Relaxed structures: P63/mmc Ti(0001) on Fm-3m LaS(100)

12 cells of Ti(0001) on 5 of LaS(100), with [11-20] along [001]; the film is strained by +0.1% and −3.7% in the plane and +1.1% along its normal. The learned potential PET-MAD placed the film on the substrate, for up to three pairs of terminations. DFT then relaxed up to 6 Å on each side of the interface, with the rest of the substrate held and the rest of the film rigid, and the same atoms of each slab alone.

The interface (La20S20Ti60), relaxed in r2SCAN+rVV10:
100
Lattice="4.1477 4.1477 0 -12.443 8.2953 0 0 0 34.56" pbc="T T F"
S -0.001 0.006 6.865
S -4.149 4.153 6.865
S -0.001 4.153 6.865
S -8.297 8.301 6.865
S -4.149 8.301 6.865
La -2.076 2.08 7.112
La 2.072 2.08 7.112
La -6.224 6.227 7.112
La -2.076 6.227 7.112
La -6.224 10.375 7.112
La 0 0.004 9.91
S -2.076 2.078 9.918
S 2.072 2.078 9.918
La -4.148 4.152 9.91
La 0 4.152 9.91
S -6.224 6.226 9.918
S -2.076 6.226 9.918
La -8.295 8.3 9.91
La -4.148 8.3 9.91
S -6.223 10.374 9.918
S -0.038 4.136 12.833
La -2.069 6.218 12.808
La -6.171 6.278 12.818
S -4.107 8.344 12.795
La -6.234 10.379 12.805
S -8.317 12.406 12.823
La -2.083 2.025 12.873
La 2.014 2.067 12.862
S -4.133 4.136 12.896
S -8.315 8.313 12.893
S -2.141 6.218 15.642
S -6.242 10.309 15.641
La 4.04 4.05 15.741
S -5.948 6.498 15.66
La -3.899 8.549 15.691
La -0.11 4.051 15.762
La -4.242 4.172 15.893
La -8.28 8.198 15.883
S -2.252 2.032 16.326
S -10.414 10.189 16.345
Ti -2.521 6.337 18.097
Ti -5.482 6.981 18.138
Ti -6.103 9.929 18.101
Ti -1.239 0.937 18.546
Ti 0.951 2.902 18.503
Ti -1.868 3.668 18.513
Ti 0.191 5.715 18.512
Ti -10.85 8.495 18.529
Ti -8.786 10.574 18.53
Ti -3.432 9.052 18.651
Ti -4.683 4.32 18.773
Ti -8.146 7.78 18.793
Ti -1.133 6.853 20.73
Ti -3.854 7.455 20.717
Ti -6.466 8.335 20.709
Ti -7.236 11.026 20.74
Ti 0.336 1.38 20.774
Ti -2.47 2.134 20.77
Ti 2.432 3.484 20.776
Ti -0.306 4.111 20.786
Ti -3.03 4.866 20.784
Ti -5.986 5.601 20.76
Ti -8.733 6.165 20.806
Ti -9.378 9.06 20.836
Ti -1.224 0.866 23.128
Ti 0.85 2.94 23.128
Ti -1.915 3.631 23.128
Ti -4.68 4.322 23.128
Ti -7.445 5.014 23.128
Ti 0.159 5.705 23.128
Ti -2.606 6.396 23.128
Ti -5.371 7.088 23.128
Ti -8.136 7.779 23.128
Ti -10.902 8.47 23.128
Ti -6.063 9.853 23.128
Ti -8.828 10.544 23.128
Ti 0.334 1.38 25.505
Ti -2.432 2.071 25.505
Ti 2.408 3.454 25.505
Ti -0.358 4.145 25.505
Ti -3.123 4.836 25.505
Ti -5.888 5.527 25.505
Ti -8.653 6.219 25.505
Ti -1.049 6.91 25.505
Ti -3.814 7.601 25.505
Ti -6.579 8.293 25.505
Ti -9.344 8.984 25.505
Ti -7.27 11.058 25.505
Ti -1.245 0.877 27.702
Ti 0.828 2.951 27.702
Ti -1.937 3.643 27.702
Ti -4.702 4.334 27.702
Ti -7.467 5.025 27.702
Ti 0.137 5.716 27.702
Ti -2.628 6.408 27.702
Ti -5.393 7.099 27.702
Ti -8.158 7.79 27.702
Ti -10.923 8.482 27.702
Ti -6.084 9.864 27.702
Ti -8.85 10.555 27.702

The strained slab of P63/mmc Ti(0001) alone (Ti60), relaxed in r2SCAN+rVV10:
60
Lattice="4.1477 4.1477 0 -12.443 8.2953 0 0 0 22.4" pbc="T T F"
Ti -1.264 0.899 6.627
Ti 0.81 2.974 6.628
Ti -1.954 3.664 6.63
Ti -4.72 4.356 6.627
Ti -7.486 5.045 6.63
Ti 0.12 5.736 6.628
Ti -2.649 6.429 6.627
Ti -5.411 7.119 6.628
Ti -8.18 7.811 6.627
Ti -10.941 8.502 6.63
Ti -6.105 9.885 6.627
Ti -8.869 10.576 6.628
Ti 0.302 1.409 8.806
Ti -2.463 2.099 8.806
Ti 2.376 3.482 8.806
Ti -0.389 4.173 8.809
Ti -3.155 4.864 8.807
Ti -5.92 5.555 8.807
Ti -8.686 6.247 8.806
Ti -1.082 6.938 8.804
Ti -3.847 7.629 8.807
Ti -6.612 8.319 8.805
Ti -9.375 9.012 8.808
Ti -7.303 11.085 8.806
Ti -1.25 0.884 11.2
Ti 0.824 2.958 11.2
Ti -1.941 3.649 11.2
Ti -4.706 4.34 11.2
Ti -7.471 5.032 11.2
Ti 0.133 5.723 11.2
Ti -2.632 6.414 11.2
Ti -5.397 7.105 11.2
Ti -8.163 7.797 11.2
Ti -10.928 8.488 11.2
Ti -6.089 9.87 11.2
Ti -8.854 10.562 11.2
Ti 0.308 1.398 13.578
Ti -2.458 2.089 13.578
Ti 2.381 3.471 13.578
Ti -0.384 4.163 13.578
Ti -3.149 4.854 13.578
Ti -5.914 5.545 13.578
Ti -8.679 6.237 13.578
Ti -1.075 6.928 13.578
Ti -3.84 7.619 13.578
Ti -6.605 8.31 13.578
Ti -9.37 9.002 13.578
Ti -7.297 11.075 13.578
Ti -1.272 0.895 15.774
Ti 0.802 2.969 15.774
Ti -1.963 3.661 15.774
Ti -4.728 4.352 15.774
Ti -7.493 5.043 15.774
Ti 0.111 5.734 15.774
Ti -2.654 6.426 15.774
Ti -5.419 7.117 15.774
Ti -8.184 7.808 15.774
Ti -10.95 8.499 15.774
Ti -6.111 9.882 15.774
Ti -8.876 10.573 15.774
